Relaxed structures: P63/mmc TiSe(10-10) on I41/amd HfSiO4(101)

4 cells of TiSe(10-10) on 3 of HfSiO4(101), with [1-210] along [010]; the film is strained by −1.6% and −4.0% in the plane and +2.2% along its normal. The learned potential PET-MAD placed the film on the substrate, for up to three pairs of terminations. DFT then relaxed up to 6 Å on each side of the interface, with the rest of the substrate held and the rest of the film rigid, and the same atoms of each slab alone.

The interface (30 Hf, 120 O, 32 Se, 30 Si and 32 Ti atoms), relaxed in r2SCAN+rVV10:
244
Lattice="-3.8999 5.2712 0 -8.737 -10.5424 0 0 0 48" pbc="T T F"
O -8.768 -8.944 6.753
O -11.118 -5.77 6.752
O -5.606 -5.77 6.752
O -7.156 -3.673 6.753
O -3.993 -0.499 6.752
O -5.543 1.599 6.753
Hf -9.748 -7.213 6.922
Hf -8.136 -1.941 6.922
Hf -2.623 -1.942 6.922
O -9.76 -3.145 7.211
O -4.248 -3.145 7.211
O -2.636 2.126 7.211
Si -12.359 -5.066 7.493
Si -6.846 -5.066 7.493
Si -5.234 0.205 7.493
O -8.188 -6.057 7.569
O -6.575 -0.786 7.569
O -1.063 -0.786 7.569
Si -9.682 -3.084 8.789
Si -4.17 -3.084 8.789
Si -2.558 2.187 8.789
O -9.96 -7.368 8.936
O -8.348 -2.097 8.936
O -2.836 -2.097 8.936
O -12.233 -4.971 9.171
O -6.721 -4.971 9.171
O -5.108 0.3 9.171
O -7.049 -7.775 9.6
O -9.5 -4.466 9.6
O -3.987 -4.466 9.6
O -5.436 -2.503 9.6
O -2.375 0.805 9.6
O -3.824 2.768 9.6
Hf -8.432 -6.237 9.887
Hf -6.819 -0.965 9.887
Hf -1.307 -0.966 9.887
Hf -11.247 -4.242 10.961
Hf -5.735 -4.241 10.961
Hf -4.123 1.03 10.961
O -8.776 -8.005 11.31
O -10.223 -6.051 11.31
O -7.164 -2.734 11.31
O -8.611 -0.78 11.31
O -3.099 -0.78 11.31
O -5.551 2.537 11.31
O -7.47 -5.527 11.573
O -5.858 -0.256 11.573
O -0.346 -0.256 11.573
Si -10.087 -7.463 12.083
O -9.779 -3.157 12.064
O -4.267 -3.157 12.064
Si -8.475 -2.192 12.083
Si -2.963 -2.192 12.083
O -2.654 2.115 12.064
Si -7.331 -5.424 13.186
O -11.539 -4.459 13.206
O -6.027 -4.459 13.206
Si -5.719 -0.153 13.186
Si -0.206 -0.153 13.186
O -4.415 0.812 13.206
O -9.948 -7.36 13.696
O -8.336 -2.089 13.696
O -2.823 -2.089 13.696
O -7.192 -6.83 13.983
O -8.635 -4.879 13.983
O -5.58 -1.559 13.983
O -7.023 0.392 13.983
O -1.51 0.392 13.983
O -3.967 3.712 13.983
Hf -10.087 -3.385 14.289
Hf -4.575 -3.385 14.289
Hf -2.963 1.886 14.289
Hf -8.944 -6.617 15.392
Hf -7.331 -1.346 15.392
Hf -1.819 -1.346 15.392
O -7.939 -8.443 15.698
O -10.396 -5.122 15.698
O -4.883 -5.122 15.698
O -6.327 -3.171 15.698
O -3.271 0.149 15.698
O -4.714 2.1 15.698
O -9.083 -2.642 15.985
O -3.571 -2.642 15.985
O -1.958 2.63 15.985
O -7.491 -5.542 16.475
Si -11.7 -4.578 16.495
Si -6.187 -4.578 16.495
O -5.879 -0.271 16.475
O -0.367 -0.271 16.475
Si -4.575 0.693 16.495
Si -10.556 -7.81 17.597
O -9.252 -6.845 17.617
Si -8.944 -2.539 17.597
Si -3.431 -2.539 17.597
O -7.639 -1.574 17.617
O -2.127 -1.574 17.617
O -11.56 -4.475 18.108
O -6.048 -4.475 18.108
O -4.436 0.797 18.108
O -6.348 -7.265 18.394
O -8.804 -3.945 18.394
O -3.292 -3.945 18.394
O -4.735 -1.994 18.394
O -1.68 1.326 18.394
O -3.123 3.277 18.394
Hf -7.8 -5.771 18.7
Hf -6.187 -0.499 18.7
Hf -0.675 -0.5 18.7
Hf -10.556 -3.731 19.803
Hf -5.044 -3.731 19.803
Hf -3.431 1.54 19.803
O -8.108 -7.508 20.109
O -9.551 -5.557 20.109
O -6.496 -2.237 20.109
O -7.939 -0.286 20.109
O -2.427 -0.286 20.109
O -4.883 3.034 20.109
O -12.307 -5.027 20.396
O -6.795 -5.027 20.396
O -5.183 0.244 20.396
Si -9.412 -6.964 20.906
O -9.104 -2.657 20.886
O -3.591 -2.657 20.886
Si -7.8 -1.692 20.906
Si -2.288 -1.692 20.906
O -1.979 2.614 20.886
Si -12.168 -4.925 22.009
Si -6.656 -4.925 22.009
O -10.864 -3.96 22.029
O -5.352 -3.96 22.029
Si -5.044 0.347 22.009
O -3.74 1.311 22.029
O -9.291 -6.874 22.536
O -7.676 -1.601 22.534
O -2.158 -1.597 22.516
O -6.519 -6.335 22.79
O -7.965 -4.381 22.79
O -4.916 -1.073 22.778
O -6.364 0.884 22.778
O -0.842 0.889 22.787
O -3.296 4.206 22.787
Hf -9.399 -2.875 23.128
Hf -3.899 -2.885 23.122
Hf -2.281 2.391 23.137
Hf -8.305 -6.145 24.214
Hf -6.692 -0.873 24.217
Hf -1.186 -0.878 24.172
O -7.271 -7.937 24.467
O -9.717 -4.632 24.468
O -4.194 -4.617 24.517
O -5.642 -2.66 24.518
O -2.58 0.649 24.481
O -4.033 2.614 24.481
O -2.88 -2.132 24.853
O -10.068 -7.449 24.98
O -8.43 -2.163 24.964
O -5.179 0.246 25.137
O -12.314 -5.032 25.167
O -6.802 -5.031 25.188
Si -10.981 -4.046 25.265
Si -5.471 -4.048 25.333
Si -3.858 1.223 25.285
O -8.566 -6.337 26.483
Si -2.772 -2.051 26.503
O -1.43 -1.059 26.517
Si -9.898 -7.324 26.643
Si -8.278 -2.046 26.629
O -6.945 -1.062 26.556
O -10.891 -3.98 26.842
O -5.408 -3.999 26.92
O -3.754 1.301 26.864
Hf -12.511 -5.179 27.181
O -4.045 -1.384 27.204
Hf -5.383 0.095 27.212
O -6.405 1.807 27.204
Hf -7.03 -5.202 27.251
O -5.611 -6.623 27.42
O -7.972 -3.427 27.42
O -9.564 -8.694 27.463
O -11.111 -6.603 27.462
Se -10.316 -3.554 29.681
Se -8.141 -6.023 29.751
Se -2.836 -2.098 29.81
Se -4.939 0.424 29.927
Ti -8.548 -8.269 30.939
Ti -10.409 -5.754 30.943
Ti -5.92 -6.706 30.962
Ti -8.141 -3.697 30.954
Ti -5.015 -1.926 31.064
Ti -2.637 0.053 31.081
Ti -7.207 1.041 31.067
Ti -4.621 2.732 31.08
Se -2.194 2.456 31.729
Se -5.717 -4.229 31.757
Se -7.447 -1.431 31.767
Se -0.196 -0.146 31.771
Se -7.289 -7.435 32.903
Se -9.234 -4.792 32.901
Se -3.898 -0.848 32.98
Se -5.849 1.792 32.981
Ti -4.322 -3.197 33.74
Ti -8.836 -2.454 33.712
Ti -9.627 -7.114 33.761
Ti -11.555 -4.48 33.839
Ti -1.533 -1.132 33.79
Ti -3.488 1.494 33.798
Ti -6.923 -5.129 33.887
Ti -6.231 -0.533 33.894
Se -4.628 -5.465 34.931
Se -6.581 -2.83 34.929
Se -1.211 1.147 34.926
Se -3.161 3.774 34.927
Se -8.26 -6.112 35.917
Se -10.21 -3.477 35.917
Se -2.917 -2.159 35.917
Se -4.867 0.476 35.917
Ti -8.588 -8.392 36.989
Ti -5.986 -6.47 36.989
Ti -10.538 -5.756 36.989
Ti -7.936 -3.834 36.989
Ti -5.194 -1.803 36.989
Ti -2.593 0.119 36.989
Ti -7.144 0.833 36.989
Ti -4.543 2.755 36.989
Se -5.591 -4.136 37.846
Se -7.541 -1.5 37.846
Se -0.248 -0.182 37.846
Se -2.198 2.453 37.846
Se -7.286 -7.428 39.098
Se -9.236 -4.793 39.098
Se -3.893 -0.839 39.098
Se -5.843 1.796 39.098
Ti -9.758 -7.218 39.779
Ti -6.764 -5.003 39.784
Ti -11.708 -4.582 39.779
Ti -4.415 -3.264 39.779
Ti -8.714 -2.367 39.784
Ti -1.421 -1.049 39.784
Ti -6.365 -0.629 39.779
Ti -3.371 1.586 39.784
Se -4.611 -5.449 41.135
Se -6.561 -2.813 41.135
Se -1.218 1.141 41.135
Se -3.168 3.776 41.135

The strained slab of P63/mmc TiSe(10-10) alone (32 Se and 32 Ti atoms), relaxed in r2SCAN+rVV10:
64
Lattice="-3.8999 5.2712 0 -8.737 -10.5424 0 0 0 25.6" pbc="T T F"
Se -8.241 -6.109 7.093
Se -10.191 -3.474 7.093
Se -2.898 -2.156 7.093
Se -4.848 0.48 7.093
Ti -8.485 -8.327 8.386
Ti -6.05 -6.528 8.389
Ti -10.434 -5.691 8.386
Ti -8 -3.893 8.389
Ti -5.091 -1.738 8.386
Ti -2.656 0.061 8.389
Ti -7.041 0.898 8.386
Ti -4.606 2.696 8.389
Se -5.57 -4.133 9.107
Se -7.52 -1.497 9.107
Se -0.226 -0.179 9.107
Se -2.176 2.456 9.107
Se -7.268 -7.429 10.309
Se -9.218 -4.793 10.309
Se -3.875 -0.84 10.309
Se -5.825 1.796 10.309
Ti -9.61 -7.122 11.162
Ti -6.875 -5.099 11.159
Ti -11.56 -4.486 11.162
Ti -4.267 -3.169 11.162
Ti -8.825 -2.463 11.159
Ti -1.532 -1.145 11.159
Ti -6.217 -0.533 11.162
Ti -3.482 1.49 11.159
Se -4.597 -5.452 12.284
Se -6.547 -2.816 12.284
Se -1.203 1.137 12.284
Se -3.153 3.773 12.284
Se -8.242 -6.109 13.272
Se -10.192 -3.474 13.272
Se -2.899 -2.156 13.272
Se -4.849 0.479 13.272
Ti -8.57 -8.389 14.343
Ti -5.968 -6.467 14.344
Ti -10.52 -5.753 14.343
Ti -7.918 -3.831 14.344
Ti -5.176 -1.8 14.343
Ti -2.575 0.122 14.344
Ti -7.126 0.836 14.343
Ti -4.525 2.758 14.344
Se -5.573 -4.133 15.2
Se -7.523 -1.497 15.2
Se -0.23 -0.179 15.2
Se -2.18 2.456 15.2
Se -7.269 -7.425 16.452
Se -9.219 -4.79 16.452
Se -3.875 -0.836 16.452
Se -5.825 1.799 16.452
Ti -9.741 -7.215 17.133
Ti -6.746 -5 17.139
Ti -11.69 -4.579 17.133
Ti -4.397 -3.261 17.133
Ti -8.696 -2.364 17.139
Ti -1.403 -1.046 17.139
Ti -6.347 -0.626 17.133
Ti -3.353 1.59 17.139
Se -4.593 -5.445 18.489
Se -6.543 -2.81 18.489
Se -1.2 1.144 18.489
Se -3.15 3.779 18.489
